Relaxed point defects in AlSbCdTe (Pmn21)

Each is one defect in a periodic cell, named by the atoms that it adds and removes. Nearby atoms may have rearranged, and its site needn't be the most stable one. Unless it was free, the lattice is the bulk crystal's, which may come from another functional.

Al in place of one Te atom (Al13Cd12Sb12Te11, charge -2, atomic moments summing to 0.4 μB), relaxed in r2SCAN:
48
Lattice="0 9.0106 -6.3843 0 9.0106 6.3843 13.3546 0 0" pbc="T T T"
Sb 2.221 10.022 -4.961
Sb 11.139 10.028 -4.958
Sb 6.68 10.07 -4.907
Cd 1.597 12.167 -3.25
Cd 11.759 12.18 -3.251
Al 2.226 7.992 -3.228
Al 6.68 7.981 -3.245
Al 11.134 7.997 -3.225
Cd 6.678 12.186 -3.035
Sb 0.003 8.016 -1.727
Sb 4.458 8.032 -1.729
Sb 8.901 8.034 -1.727
Te 4.254 12.312 -1.53
Te 9.104 12.315 -1.533
Te 0.004 3.326 -1.403
Te 4.445 3.321 -1.42
Te 8.917 3.321 -1.421
Al 0.003 12.382 -1.143
Al 0.002 0.993 -0.091
Al 0.008 10.126 -0.077
Cd 13.349 14.702 -0.106
Al 4.456 1.032 -0.038
Al 8.905 1.033 -0.037
Cd 4.454 5.848 -0.004
Cd 8.899 5.848 -0.004
Cd 0.003 5.863 -0.012
Al 4.425 10.118 -0.042
Al 8.938 10.122 -0.043
Cd 4.411 14.745 -0.019
Cd 8.946 14.747 -0.02
Sb 6.681 10.065 1.436
Sb 2.222 9.991 1.48
Sb 11.143 9.996 1.478
Te 2.236 5.684 1.749
Te 11.12 5.689 1.745
Te 6.678 5.671 1.786
Te 2.212 14.739 1.796
Te 6.678 14.697 1.753
Te 11.141 14.744 1.8
Al 6.68 7.978 3.129
Al 2.236 7.946 3.159
Al 11.124 7.95 3.157
Cd 2.206 12.203 3.162
Cd 6.68 12.204 3.206
Cd 11.157 12.206 3.162
Sb 0.002 7.968 4.638
Sb 4.469 7.963 4.662
Sb 8.891 7.964 4.661

Al in place of one Cd atom (Al25Cd23Sb24Te24, charge +1), relaxed in r2SCAN:
96
Lattice="0 9.0106 -12.7686 0 -9.0106 -12.7686 -13.3546 9.0106 0" pbc="T T T"
Sb -2.222 1.034 -24.079
Te -6.677 5.699 -23.773
Cd -6.675 3.187 -22.371
Cd -2.246 3.216 -22.356
Al -11.126 7.986 -22.387
Sb 0 -0.955 -20.895
Sb -8.896 8.013 -20.903
Te -8.891 3.347 -20.582
Te -4.455 3.336 -20.577
Te -0.001 3.469 -20.503
Cd -0.001 -3.149 -19.164
Al -4.462 1.055 -19.208
Al 0.001 1.082 -19.164
Cd -4.464 5.849 -19.201
Cd -8.875 5.85 -19.157
Al -8.891 10.066 -19.207
Sb -6.677 1.03 -17.702
Sb -2.237 1.025 -17.712
Sb -11.116 10.035 -17.712
Te -2.12 5.716 -17.485
Te -2.238 -3.304 -17.399
Te -11.118 5.705 -17.4
Te -6.638 5.697 -17.375
Al -6.687 -1.028 -16.011
Al -2.228 -1.035 -16.013
Cd -11.122 3.216 -15.961
Cd -6.665 3.189 -15.956
Cd -2.2 3.178 -15.972
Al -11.126 7.974 -16.014
Al -6.668 7.982 -16.01
Al -2.197 8.022 -16.026
Cd -11.152 12.19 -15.974
Sb -8.927 -1.015 -14.531
Sb -4.454 -0.996 -14.524
Sb 0 -0.985 -14.526
Sb -8.901 8.011 -14.521
Sb -4.427 7.998 -14.532
Te 0.001 -5.663 -14.193
Te -8.896 3.343 -14.191
Te -4.421 3.345 -14.196
Te -13.353 12.359 -14.178
Te -8.932 12.355 -14.195
Al 0.001 -7.931 -12.808
Cd -4.46 -3.157 -12.783
Cd 0 -3.15 -12.79
Al -8.915 1.059 -12.83
Al -4.435 1.053 -12.818
Al 0 1.055 -12.81
Cd -4.445 5.848 -12.771
Cd -8.895 5.85 -12.779
Cd 0 5.856 -12.759
Al -8.92 10.062 -12.818
Al -4.439 10.071 -12.83
Cd -8.91 14.856 -12.767
Sb -11.132 1.037 -11.31
Sb -6.678 1.024 -11.347
Sb -2.213 1.007 -11.297
Sb -11.143 10.019 -11.296
Sb -6.677 10.035 -11.347
Te -2.225 -3.31 -11.011
Te -11.131 5.7 -11.008
Te -6.675 5.699 -11.004
Te -2.224 5.704 -10.988
Te -11.133 14.715 -10.985
Al -2.23 -1.065 -9.604
Al -6.682 -1.028 -9.643
Cd -11.108 3.217 -9.585
Cd -6.677 3.187 -9.602
Cd -2.232 3.192 -9.579
Al -11.125 7.946 -9.604
Al -6.673 7.983 -9.644
Al -2.228 7.983 -9.618
Cd -11.123 12.203 -9.578
Sb -4.461 -0.982 -8.138
Sb -8.894 8.029 -8.138
Sb -4.459 8.013 -8.135
Sb 0.001 -1.107 -8.035
Te -8.898 3.335 -7.808
Te -4.463 3.348 -7.812
Te 0 3.319 -7.804
Al -4.462 1.074 -6.439
Al 0.001 1.056 -6.403
Cd -8.889 5.848 -6.433
Cd -4.481 5.851 -6.389
Al -8.891 10.085 -6.44
Al 0 -3.22 -6.344
Sb -6.676 1.03 -4.933
Sb -2.234 1.06 -4.944
Sb -11.118 10.067 -4.944
Te -11.234 5.718 -4.718
Te -6.717 5.697 -4.606
Al -11.157 8.02 -3.256
Cd -6.687 3.188 -3.187
Cd -2.23 3.218 -3.19
Sb -0.001 -0.985 -1.735
Te -4.457 3.344 -1.421

Te in place of one Sb atom (Al24Cd24Sb23Te25, charge +1), relaxed in r2SCAN:
96
Lattice="0 9.0106 -12.7686 0 -9.0106 -12.7686 -13.3546 9.0106 0" pbc="T T T"
Sb -2.226 1.003 -24.114
Te -6.674 5.677 -23.772
Cd -2.244 3.149 -22.358
Cd -6.671 3.17 -22.359
Al -11.126 7.966 -22.406
Sb 0 -1.016 -20.915
Sb -8.898 7.996 -20.915
Te -8.893 3.336 -20.581
Te -4.453 3.32 -20.576
Te -0.001 3.315 -20.603
Cd -0.001 -3.172 -19.157
Al -4.452 1.036 -19.215
Al 0 1.033 -19.203
Cd -8.905 5.842 -19.163
Cd -4.478 5.817 -19.163
Al -8.903 10.049 -19.214
Sb -6.671 1.012 -17.714
Sb -2.228 1.002 -17.722
Sb -11.127 10.012 -17.721
Sb -6.681 10.023 -17.713
Te -2.227 -3.337 -17.389
Te -11.129 5.675 -17.388
Te -6.688 5.678 -17.379
Te -2.245 5.688 -17.396
Al -2.229 -1.054 -16.023
Al -6.673 -1.047 -16.017
Cd -11.128 3.167 -15.98
Cd -6.679 3.17 -15.964
Cd -2.228 3.157 -15.971
Al -11.128 7.957 -16.02
Al -6.683 7.964 -16.019
Al -2.225 7.961 -16.008
Cd -11.127 12.168 -15.971
Sb -8.9 -1.015 -14.53
Sb -4.446 -1.021 -14.525
Sb -0.002 -1.02 -14.534
Sb -8.908 7.989 -14.524
Sb -4.456 7.998 -14.533
Te -13.353 3.321 -14.208
Te -8.913 3.326 -14.194
Te -4.447 3.32 -14.188
Te 0 3.326 -14.198
Te -8.91 12.332 -14.187
Al 0 -7.966 -12.833
Cd -4.448 -3.177 -12.776
Al -8.902 1.041 -12.834
Al -4.458 1.034 -12.828
Al -0.001 1.038 -12.847
Cd -13.353 5.831 -12.801
Cd -8.907 5.834 -12.775
Cd -4.456 5.837 -12.785
Cd -0.001 5.838 -12.786
Al -8.896 10.045 -12.828
Al -4.452 10.052 -12.834
Cd -8.899 14.847 -12.783
Sb -11.128 1.005 -11.346
Sb -6.68 1.01 -11.336
Sb -2.215 1.034 -11.334
Sb -11.14 10.046 -11.335
Sb -6.675 10.021 -11.336
Te -2.202 -3.336 -10.987
Te -11.151 5.674 -10.983
Te -6.68 5.677 -11.005
Te -2.227 5.69 -11.012
Te -11.128 14.699 -11.013
Al -2.302 -1.042 -9.687
Al -11.053 7.97 -9.688
Al -6.68 -1.049 -9.646
Cd -11.111 3.148 -9.588
Cd -6.683 3.17 -9.592
Cd -2.249 3.197 -9.587
Al -6.677 7.961 -9.647
Al -2.229 7.967 -9.636
Cd -11.106 12.207 -9.587
Sb -4.456 -1.021 -8.123
Te 0.001 -1.023 -8.134
Sb -8.899 7.991 -8.122
Sb -4.458 7.994 -8.147
Te -8.901 3.32 -7.812
Te -4.463 3.338 -7.812
Te 0 3.313 -7.826
Al -4.472 1.058 -6.453
Al -8.882 10.069 -6.451
Al 0 1.105 -6.383
Cd -8.878 5.816 -6.395
Cd -4.452 5.842 -6.393
Cd -0.001 -3.299 -6.318
Sb -2.246 0.99 -4.959
Sb -11.109 10 -4.959
Te -11.111 5.689 -4.627
Te -6.669 5.679 -4.609
Cd -6.678 3.171 -3.195
Cd -2.226 3.167 -3.21
Al -11.129 7.961 -3.239
Sb 0.001 -1.011 -1.76
Te -4.442 3.326 -1.428

Sb in place of one Al atom (Al23Cd24Sb25Te24, charge +2), relaxed in r2SCAN:
96
Lattice="0 9.0106 -12.7686 0 -9.0106 -12.7686 -13.3546 9.0106 0" pbc="T T T"
Sb -2.383 1.002 -23.967
Te -6.674 5.671 -23.755
Cd -6.694 3.175 -22.339
Cd -2.224 3.262 -22.284
Al -11.135 7.864 -22.338
Sb 0 -1.025 -20.879
Sb -8.891 7.999 -20.894
Te -8.908 3.323 -20.563
Te -4.466 3.322 -20.56
Te -0.001 3.318 -20.547
Cd -0.002 -3.202 -19.15
Al -4.454 1.04 -19.193
Al 0 1.034 -19.181
Cd -8.901 5.821 -19.151
Al -8.901 10.052 -19.191
Cd -4.458 5.836 -19.148
Sb -6.677 1.006 -17.701
Sb -2.23 0.996 -17.709
Sb -11.126 10.006 -17.707
Sb -6.677 10.016 -17.701
Te -2.226 -3.33 -17.381
Te -11.133 5.682 -17.382
Te -6.679 5.673 -17.38
Te -2.216 5.661 -17.374
Al -2.3 7.956 -16.054
Al -6.661 -1.059 -16.022
Al -2.235 -1.055 -16.007
Cd -2.242 3.148 -15.96
Cd -11.063 3.172 -16.006
Cd -6.668 3.17 -15.968
Al -11.12 7.955 -16.005
Al -6.695 7.952 -16.022
Cd -11.114 12.16 -15.959
Sb -8.885 -1.045 -14.516
Sb -4.452 -1.016 -14.516
Sb 0 -1.01 -14.53
Sb -8.903 7.995 -14.513
Sb -4.471 7.967 -14.516
Te 0 -5.607 -14.225
Te -8.903 3.333 -14.182
Te -4.456 3.316 -14.186
Te -0.001 3.294 -14.201
Te -8.899 12.329 -14.184
Al -8.826 1.038 -12.883
Al -4.528 10.049 -12.882
Sb 0 -8.023 -12.774
Cd -4.468 -3.165 -12.77
Al -4.446 1.038 -12.821
Al -0.002 1.028 -12.797
Cd -8.889 5.847 -12.767
Cd -4.477 5.807 -12.769
Al -8.909 10.051 -12.821
Cd -8.879 14.818 -12.767
Cd 0 -3.093 -12.703
Cd -0.002 5.717 -12.688
Sb -6.667 1.005 -11.307
Sb -2.23 0.994 -11.32
Sb -11.126 10.007 -11.323
Sb -6.689 10.017 -11.308
Sb -10.971 1.003 -11.2
Te -2.242 -3.322 -10.996
Te -2.251 5.643 -10.988
Te -11.114 5.689 -10.993
Te -6.681 5.67 -10.986
Te -11.107 14.655 -10.989
Al -6.67 -1.063 -9.625
Al -2.233 -1.046 -9.612
Cd -2.226 3.131 -9.557
Cd -6.662 3.174 -9.571
Al -6.687 7.948 -9.626
Al -2.221 7.863 -9.568
Al -11.123 7.968 -9.612
Cd -11.13 12.143 -9.558
Cd -11.132 3.261 -9.515
Sb -4.454 -1.019 -8.123
Sb -0.001 -1.017 -8.137
Sb -8.901 7.998 -8.122
Sb -4.466 7.997 -8.126
Te -8.89 3.322 -7.792
Te -4.449 3.319 -7.794
Te -0.001 3.315 -7.796
Cd -0.001 -3.165 -6.392
Al -4.464 1.039 -6.433
Al 0 1.033 -6.442
Cd -8.896 5.838 -6.382
Cd -4.456 5.819 -6.384
Al -8.892 10.054 -6.431
Sb -2.224 1.005 -4.949
Sb -11.132 10.014 -4.947
Te -11.138 5.66 -4.606
Te -6.676 5.673 -4.611
Al -11.056 7.954 -3.285
Cd -6.688 3.17 -3.2
Cd -2.291 3.172 -3.237
Sb -0.001 -1.203 -1.82
Te -4.453 3.332 -1.415

Sb in place of one Te atom (Al24Cd24Sb25Te23, charge -1), relaxed in r2SCAN:
96
Lattice="0 9.0106 -12.7686 0 -9.0106 -12.7686 -13.3546 9.0106 0" pbc="T T T"
Sb -2.237 1.026 -24.095
Te -6.683 5.679 -23.767
Al -11.138 7.979 -22.401
Cd -6.677 3.166 -22.347
Cd -2.118 3.16 -22.286
Sb 0 -1.004 -20.897
Sb -8.906 8.005 -20.903
Te -8.914 3.322 -20.576
Te -4.463 3.316 -20.589
Sb -13.353 12.347 -20.57
Cd 0 -3.17 -19.175
Al -4.445 1.053 -19.202
Al 0.001 1.098 -19.231
Cd -8.906 5.837 -19.164
Cd -4.436 5.81 -19.164
Al -8.91 10.065 -19.202
Sb -6.679 1.004 -17.716
Sb -2.22 0.993 -17.711
Sb -11.134 10.001 -17.709
Sb -6.675 10.015 -17.716
Te -2.223 -3.334 -17.383
Te -11.132 5.677 -17.383
Te -6.677 5.677 -17.39
Te -2.218 5.693 -17.38
Al -6.68 -1.053 -16.02
Al -2.231 -1.048 -16.012
Cd -11.13 3.166 -15.97
Cd -6.678 3.168 -15.97
Cd -2.228 3.173 -15.99
Al -11.123 7.96 -16.009
Al -6.677 7.958 -16.02
Al -2.228 7.955 -16.012
Cd -11.126 12.182 -15.99
Sb -8.9 -1.014 -14.521
Sb -4.459 -1.017 -14.522
Sb -0.001 -1.023 -14.517
Sb -8.896 7.994 -14.519
Sb -4.457 7.997 -14.523
Te -0.001 -5.691 -14.191
Te -8.9 3.32 -14.189
Te -4.45 3.322 -14.192
Te 0 3.321 -14.199
Te -8.905 12.333 -14.189
Al 0 -7.974 -12.806
Cd -4.45 -3.175 -12.774
Cd -0.001 -3.18 -12.758
Al -8.906 1.034 -12.819
Al -4.449 1.039 -12.823
Al -0.001 1.041 -12.827
Cd -8.904 5.836 -12.772
Cd -4.448 5.834 -12.778
Cd 0 5.831 -12.781
Al -8.905 10.05 -12.821
Al -4.449 10.045 -12.82
Cd -8.907 14.844 -12.775
Sb -11.118 1.027 -11.326
Sb -6.673 1.006 -11.33
Sb -2.224 1.004 -11.325
Sb -11.131 10.018 -11.328
Sb -6.68 10.016 -11.329
Te -2.241 -3.339 -11.005
Te -11.115 5.674 -11.003
Te -6.669 5.679 -10.998
Te -2.225 5.685 -10.999
Te -11.132 14.697 -10.996
Al -2.215 -1.062 -9.633
Al -6.678 -1.049 -9.626
Cd -6.675 3.166 -9.578
Cd -2.218 3.172 -9.588
Al -11.139 7.952 -9.635
Al -6.676 7.962 -9.625
Al -2.217 7.977 -9.634
Cd -11.135 12.183 -9.587
Cd -11.232 3.161 -9.518
Sb -4.448 -1.026 -8.136
Sb 0 -1.028 -8.125
Sb -8.907 7.99 -8.137
Sb -4.448 8.002 -8.134
Te -8.891 3.318 -7.82
Te -4.439 3.319 -7.807
Te 0 3.323 -7.801
Cd -0.002 -3.278 -6.458
Al 0 1.031 -6.45
Al -4.448 1.033 -6.441
Cd -8.92 5.813 -6.397
Cd -4.449 5.834 -6.396
Al -8.906 10.048 -6.44
Sb -2.223 1.002 -4.945
Sb -11.132 10.011 -4.944
Te -11.138 5.69 -4.615
Te -6.678 5.677 -4.622
Cd -6.679 3.168 -3.202
Cd -2.225 3.166 -3.202
Al -11.127 7.952 -3.244
Sb 0 -1.01 -1.749
Te -4.455 3.32 -1.423

Cd in place of one Al atom (Al23Cd25Sb24Te24, charge -1), relaxed in r2SCAN:
96
Lattice="0 9.0106 -12.7686 0 -9.0106 -12.7686 -13.3546 9.0106 0" pbc="T T T"
Sb -2.322 1.026 -24.059
Te -6.675 5.693 -23.787
Cd -6.684 3.176 -22.377
Al -11.095 7.995 -22.401
Cd -2.264 3.175 -22.35
Sb 0 -0.992 -20.936
Sb -8.877 7.998 -20.901
Te -8.907 3.335 -20.59
Te -4.491 3.335 -20.57
Te 0.001 3.332 -20.604
Cd 0 -3.147 -19.183
Al -4.464 1.048 -19.214
Al 0.001 1.054 -19.232
Cd -8.879 5.842 -19.165
Cd -4.479 5.846 -19.183
Al -8.891 10.061 -19.214
Sb -6.684 1.015 -17.715
Sb -2.227 1.02 -17.736
Sb -11.127 10.031 -17.734
Te -2.241 -3.306 -17.426
Te -11.116 5.705 -17.423
Te -6.673 5.688 -17.369
Te -2.252 5.671 -17.437
Al -6.685 -1.036 -16.009
Al -2.227 -1.037 -16.04
Cd -11.151 3.2 -15.984
Cd -6.682 3.174 -15.964
Cd -2.223 3.183 -15.991
Al -2.217 7.941 -16.05
Al -11.129 7.974 -16.038
Al -6.67 7.974 -16.009
Cd -11.131 12.192 -15.988
Sb -8.917 -0.996 -14.531
Sb -4.445 -1.007 -14.532
Sb -0.001 -0.975 -14.548
Sb -8.91 8.003 -14.531
Sb -4.44 8.017 -14.53
Te -0.001 -5.539 -14.29
Te -8.91 3.324 -14.201
Te -4.44 3.337 -14.201
Te -0.001 3.335 -14.212
Te -8.914 12.347 -14.199
Cd 0 -7.964 -12.828
Cd -4.44 -3.181 -12.794
Cd 0.001 -3.148 -12.82
Al -8.875 1.05 -12.806
Al -4.421 1.051 -12.837
Al 0 1.063 -12.848
Cd -8.916 5.831 -12.791
Cd -4.442 5.857 -12.789
Cd -0.002 5.864 -12.821
Al -8.932 10.061 -12.837
Al -4.48 10.061 -12.804
Cd -8.915 14.867 -12.787
Sb -6.634 1.014 -11.35
Sb -11.033 1.024 -11.292
Sb -2.21 1.021 -11.335
Sb -11.145 10.034 -11.336
Sb -6.72 10.024 -11.348
Te -2.215 -3.319 -11.014
Te -11.139 5.693 -11.009
Te -6.679 5.693 -11.017
Te -2.22 5.709 -11.012
Te -11.138 14.719 -11.011
Al -6.669 -1.036 -9.647
Al -2.22 -1.044 -9.644
Cd -11.091 3.173 -9.583
Cd -6.671 3.176 -9.609
Cd -2.221 3.201 -9.605
Al -11.135 7.971 -9.643
Al -6.687 7.974 -9.645
Al -2.26 7.995 -9.632
Cd -11.135 12.212 -9.605
Sb -4.449 -1 -8.153
Sb 0 -1.004 -8.139
Sb -8.908 8.012 -8.149
Sb -4.479 7.996 -8.133
Te -8.865 3.337 -7.803
Te -4.449 3.335 -7.821
Te -0.001 3.338 -7.813
Cd 0 -3.179 -6.407
Al -4.447 1.053 -6.45
Al 0 1.055 -6.441
Cd -8.877 5.845 -6.413
Cd -4.478 5.841 -6.398
Al -8.91 10.065 -6.447
Sb -2.23 1.018 -4.952
Sb -6.671 1.014 -4.946
Sb -11.127 10.028 -4.949
Te -11.103 5.667 -4.666
Te -6.681 5.688 -4.6
Al -11.14 7.938 -3.281
Cd -6.674 3.174 -3.196
Cd -2.205 3.199 -3.217
Sb -0.001 -1.07 -1.849
Te -4.446 3.323 -1.435

One Cd vacancy (Al24Cd23Sb24Te24, charge -2), relaxed in r2SCAN:
95
Lattice="0 9.0106 -12.7686 0 -9.0106 -12.7686 -13.3546 9.0106 0" pbc="T T T"
Sb -2.219 1.045 -24.08
Te -6.674 5.694 -23.775
Al -11.134 7.981 -22.405
Cd -6.66 3.179 -22.35
Cd -2.097 3.191 -22.28
Sb -0.001 -0.995 -20.9
Sb -8.899 8.016 -20.909
Te -8.905 3.326 -20.583
Te -4.435 3.345 -20.587
Te 0 3.498 -20.437
Al -0.001 1.14 -19.283
Cd -0.001 -3.187 -19.187
Al -4.441 1.069 -19.209
Cd -8.884 5.843 -19.169
Al -8.913 10.08 -19.208
Cd -4.315 5.854 -19.102
Sb -6.681 1.017 -17.721
Sb -2.211 1.058 -17.722
Sb -11.145 10.067 -17.724
Te -2.006 5.732 -17.528
Te -2.233 -3.315 -17.396
Te -11.126 5.696 -17.395
Te -6.646 5.696 -17.406
Cd -2.232 3.331 -16.069
Al -2.223 7.884 -16.062
Cd -11.125 12.34 -16.072
Al -6.685 -1.04 -16.017
Al -2.219 -1.012 -16.042
Cd -11.134 3.153 -16.005
Cd -6.673 3.188 -15.978
Al -11.135 7.999 -16.043
Al -6.671 7.968 -16.017
Sb -8.917 -1.006 -14.527
Sb -4.446 -1.003 -14.535
Sb 0 -0.998 -14.528
Sb -8.909 8.008 -14.534
Sb -4.439 8.005 -14.529
Te 0 -5.681 -14.204
Te -8.909 3.331 -14.204
Te -4.436 3.332 -14.211
Te -0.001 3.343 -14.234
Te -8.921 12.343 -14.212
Al 0 -7.973 -12.829
Cd -4.427 -3.166 -12.778
Cd 0 -3.167 -12.776
Al -8.915 1.048 -12.822
Al -4.436 1.057 -12.83
Al -0.001 1.083 -12.844
Cd -8.93 5.845 -12.776
Cd -4.455 5.838 -12.789
Cd -0.001 5.837 -12.802
Al -8.918 10.068 -12.831
Al -4.44 10.059 -12.823
Cd -8.901 14.847 -12.788
Sb -11.136 1.048 -11.312
Sb -6.673 1.016 -11.339
Sb -2.217 1.002 -11.329
Sb -11.139 10.015 -11.332
Sb -6.681 10.027 -11.339
Te -2.224 -3.316 -10.998
Te -11.133 5.697 -10.994
Te -6.681 5.695 -11.006
Te -2.227 5.691 -11.004
Te -11.13 14.703 -11.004
Al -6.653 -1.035 -9.622
Al -2.11 -1.031 -9.576
Cd -6.693 3.178 -9.58
Cd -2.212 3.172 -9.592
Al -11.247 7.984 -9.576
Al -6.703 7.977 -9.622
Al -2.222 7.978 -9.635
Cd -11.144 12.184 -9.592
Cd -11.257 3.192 -9.51
Sb -4.417 -1.025 -8.151
Sb -8.939 7.99 -8.151
Sb -4.458 8.014 -8.141
Sb -0.001 -1.308 -7.979
Te -8.919 3.346 -7.817
Te -4.45 3.323 -7.811
Te 0 3.29 -7.795
Al 0 0.91 -6.529
Al -4.435 1.023 -6.445
Cd -4.474 5.841 -6.4
Al -8.92 10.039 -6.446
Cd -9.042 5.858 -6.335
Sb -6.673 1.016 -4.951
Sb -2.205 0.98 -4.96
Sb -11.149 9.992 -4.96
Te -11.352 5.731 -4.759
Te -6.713 5.697 -4.636
Al -11.131 7.884 -3.295
Cd -6.684 3.188 -3.21
Cd -2.22 3.152 -3.236
Sb 0.001 -1.006 -1.77
Te -4.446 3.33 -1.438
